Relaxed structures: amorphous Si78Al22 oxynitride with 78% N

A learned potential made each cell by melting and quenching, and DFT then relaxed it at 0 K.

A cell of the glass, with its volume free (Al9N43O13Si32), relaxed in r2SCAN+rVV10:
97
Lattice="10.2634 0 0 0 10.2634 0 0 0 10.2634" pbc="T T T"
Si 9.545 4.933 0.021
N 2.428 7.477 0.04
N 5.721 0.339 0.071
Al 1.976 3.907 0.147
Si 4.094 6.795 0.225
N 7.947 5.428 0.588
O 6.43 3.03 0.664
N 0.465 9.78 0.707
Si 1.375 1.024 0.78
Si 8.947 9.888 0.802
N 2.93 10.184 0.957
N 0.387 4.367 1.101
N 8 8.446 1.145
Si 1.787 8.711 1.08
Si 6.31 1.457 1.229
N 7.953 0.831 1.67
Si 8.154 6.858 1.655
N 2.809 3.748 1.769
O 3.956 6.379 1.796
N 0.906 1.813 2.238
Si 1.127 3.533 2.375
Si 3.838 0.103 2.53
N 5.105 1.288 2.507
Si 3.803 4.833 2.541
O 6.692 6.795 2.492
O 1.66 8.009 2.592
N 9.404 6.711 2.739
N 4.349 8.767 2.732
O 5.384 4.587 2.847
Si 8.211 0.436 3.341
Al 6.011 8.329 3.263
Al 3.307 7.326 3.354
N 9.761 9.891 3.41
Al 0.015 8.098 3.505
N 2.414 0.156 3.619
Si 0.773 0.803 3.63
Al 9.448 5.196 3.694
Si 6.307 5.656 3.689
N 0.69 4.181 3.896
N 3.082 5.529 3.886
N 6.878 9.774 3.969
Al 5.881 1.265 4.212
N 7.92 1.846 4.248
N 7.704 4.825 4.166
N 5.459 6.928 4.54
Si 2.133 4.488 4.792
Si 7.424 3.313 4.978
Si 3.066 9.81 5.034
O 4.614 0.147 5.1
N 0.45 1.538 5.112
N 5.755 2.964 5.138
N 2.911 2.964 5.343
N 0.286 7.442 5.272
N 3.077 7.994 5.367
O 7.826 7.819 5.525
Al 7.007 9.343 5.759
Si 4.701 7.436 5.941
Al 9.064 1.607 6.017
Si 1.78 1.829 6.072
Si 4.479 2.924 6.194
N 1.894 5.406 6.238
Si 1.706 7.103 6.159
Si 9.148 7.337 6.227
N 8.434 3.338 6.347
N 2.546 0.32 6.443
N 7.948 0.251 6.646
N 5.329 8.94 6.92
Si 4.161 0.181 7.148
O 4.796 1.641 7.203
N 8.776 6.033 7.303
O 1.478 2.991 7.392
N 4.09 4.048 7.445
N 5.014 6.527 7.382
Si 2.429 4.439 7.519
O 9.371 8.412 7.63
N 10.055 1.173 7.744
Si 8.356 4.342 7.662
O 1.628 7.499 7.743
Si 8.906 10.243 7.966
Si 5.225 5.023 8.205
Si 5.615 7.831 8.258
N 6.803 4.417 8.486
Si 0.306 2.463 8.617
Si 8.811 7.154 8.603
O 3.587 10.111 8.637
O 7.189 7.681 8.826
N 9.483 3.825 8.918
N 2.099 5.112 9.03
Si 1.426 6.687 9.159
N 8.355 10.037 9.492
N 10.016 6.595 9.683
N 1.452 2.193 9.845
N 5.023 5.426 9.905
N 4.965 8.207 9.855
Si 4.26 9.882 10.05
Al 6.859 9.143 10.136
Si 6.584 4.506 10.237

A cell of the glass, with its volume free (Al10N44O13Si32), relaxed in r2SCAN+rVV10:
99
Lattice="10.4106 0 0 0 10.4106 0 0 0 10.4106" pbc="T T T"
Si 1.767 5.64 0.044
Si 0.31 0.837 0.299
N 4.131 2.46 0.316
N 1.947 7.422 0.4
N 7.769 8.826 0.744
N 0.341 9.662 0.932
Si 3.863 0.943 1.026
Si 9.94 3.658 1.035
Al 7.202 0.238 1.072
N 5.877 4.089 1.095
O 0.302 2.161 1.237
N 0.768 4.834 1.187
Si 4.126 4.335 1.282
N 7.157 6.482 1.457
O 5.327 0.323 1.692
Si 0.953 8.227 1.651
Si 8.229 7.692 2.046
Si 7.084 4.847 2.05
N 8.657 4.038 2.209
O 4.19 5.719 2.207
N 9.931 7.447 2.213
O 3.041 1.076 2.445
O 3.026 3.658 2.542
O 2.082 8.595 2.756
Al 1.546 4.742 2.933
N 7.464 0.508 2.982
Si 5.743 0.763 3.284
Si 3.397 2.311 3.463
N 5.102 2.286 3.619
N 6.367 4.882 3.643
Si 4.875 5.826 3.695
N 7.891 8.087 3.669
N 0.485 3.524 3.814
O 1.837 6.258 3.802
Si 9.275 4.097 3.876
Si 2.637 7.678 3.983
Al 8.709 1.261 4.132
Al 9.581 7.25 4.063
N 4.408 7.408 4.058
Si 7.304 9.509 4.215
N 0.042 0.754 4.354
N 5.624 9.892 4.404
Si 5.654 3.616 4.652
N 9.167 5.59 4.659
Si 0.851 2.187 4.809
N 8.506 2.887 4.843
N 2.607 2.203 4.94
N 4.287 4.697 4.919
O 0.019 8.402 5.019
Si 4.57 8.75 5.143
N 2.79 8.834 5.289
Si 10.07 9.884 5.419
N 8.249 10.259 5.493
N 6.159 2.8 6.079
Si 7.831 3.02 6.389
Si 9.296 5.434 6.353
O 0.422 4.908 6.527
Si 3.984 5.312 6.482
N 0.812 2.261 6.597
Si 2.506 2.476 6.662
N 2.754 6.493 6.757
N 4.771 8.451 6.796
Si 3.083 8.184 6.88
O 9.218 6.908 7
O 0.021 10.15 6.988
Si 7.632 0.031 7.204
N 8.138 4.468 7.152
O 5.338 5.673 7.206
N 2.924 4.067 7.335
Si 1.655 5.362 7.43
Al 5.309 1.962 7.515
N 6.081 0.399 7.694
Si 0.027 1.234 7.66
N 8.604 1.623 7.721
N 3.394 1.548 7.837
N 7.654 8.925 7.912
Al 6.646 5.052 8.142
Al 5.803 8.998 8.183
Si 8.504 7.543 8.302
N 2.422 8.89 8.344
N 5.596 3.459 8.742
Si 2.568 0.267 8.802
N 1.126 5.886 8.901
N 1.004 1.03 9.101
Al 3.671 3.52 9.078
N 7.396 6.492 9.097
Al 1.064 7.725 9.105
N 9.758 8.14 9.299
Si 8.343 1.917 9.523
N 5.268 8.153 9.868
O 9.147 3.29 9.988
N 9.077 0.555 10.216
Al 3.493 8.437 10.157
Si 5.782 2.873 10.344
N 3.263 4.845 10.302
N 3.244 10.284 10.326
N 6.912 1.665 10.373
Si 6.668 7.334 10.402
Si 9.308 9.272 10.407

A cell of the glass, with its volume free (Al9N45O12Si33), relaxed in r2SCAN+rVV10:
99
Lattice="10.4645 0 0 0 10.4645 0 0 0 10.4645" pbc="T T T"
O 7.763 2.937 0.061
N 5.931 10.189 0.368
N 4.037 3.354 0.508
N 6.505 7.551 0.489
Si 9.044 2.059 0.657
Si 3.336 7.76 0.736
N 9.874 8.828 0.731
Si 4.264 10.017 0.759
N 3.546 1.056 1.006
Al 9.313 7.129 0.953
Si 4.001 4.941 1.072
N 8.494 0.545 1.343
N 0.126 5.657 1.305
O 5.595 5.051 1.498
N 8.066 5.642 1.733
Si 6.839 0.346 1.776
O 0.57 0.761 1.841
Si 4.503 2.238 1.904
N 9.694 3.062 1.909
N 2.122 7.638 1.87
Si 9.959 10.007 1.909
O 6.052 1.774 1.996
N 4.304 8.703 1.961
Si 1.521 6.116 2.214
Al 6.128 8.221 2.228
Si 9.448 4.707 2.273
N 2.828 4.958 2.323
Si 6.655 5.43 2.729
Al 0.417 2.101 2.965
N 6.756 9.756 3.082
Si 3.012 8.53 3.175
O 10.118 9.309 3.36
N 4.105 2.739 3.482
N 6.091 6.814 3.468
Si 2.892 3.926 3.741
O 6.918 4.156 3.701
N 2.433 9.957 3.707
N 1.111 6.365 3.808
N 9.438 4.906 4.047
N 1.428 3.164 4.11
Si 0.905 9.929 4.27
N 3.54 7.46 4.488
N 0.235 1.052 4.569
Si 8.196 3.988 4.755
Si 5.231 7.261 4.845
Si 10.279 6.196 4.872
Al 6.882 10.047 4.927
Si 2.324 6.36 5.014
N 8.247 2.288 5.143
N 3.272 4.899 5.149
Al 4.458 2.034 5.199
O 9.227 7.404 5.211
O 5.992 1.145 5.531
Si 1.283 2.139 5.511
N 5.888 8.64 5.616
Si 9.387 1.146 5.74
O 0.713 9.163 5.701
N 8.597 10.078 5.898
Si 9.66 8.727 6.129
N 2.842 1.863 6.151
N 1.014 6.259 6.168
Si 6.911 2.545 6.306
N 7.707 4.393 6.299
Si 4.341 4.804 6.438
N 5.413 6.208 6.402
N 5.221 3.331 6.453
N 0.112 1.888 6.873
Si 6.043 7.91 7.104
Si 6.958 5.519 7.238
N 7.487 7.093 7.505
Si 1.046 7.056 7.669
N 10.101 8.077 7.727
O 3.072 10.223 7.739
Si 2.9 1.359 7.751
N 2.779 7.503 7.888
N 7.149 2.225 7.97
O 3.732 4.842 8.016
Al 5.52 3.11 8.354
N 5.312 8.605 8.454
Si 3.606 8.876 8.462
Si 0.133 2.252 8.596
Si 8.67 7.685 8.587
O 4.244 1.883 8.753
N 6.703 4.698 8.848
Si 8.002 3.352 8.938
N 9.701 3.734 8.885
Si 2.924 6.042 8.866
N 1.884 2.097 8.985
N 1.249 5.904 8.951
N 7.926 9.134 9.087
N 9.775 1.272 9.716
N 8.87 6.439 9.746
Al 10.286 5.23 9.762
Si 6.427 8.85 9.839
Al 9.11 10.074 10.036
Si 3.195 2.121 10.145
N 3.334 9.074 10.129
N 3.66 6.224 10.429
Al 7.135 5.875 10.454
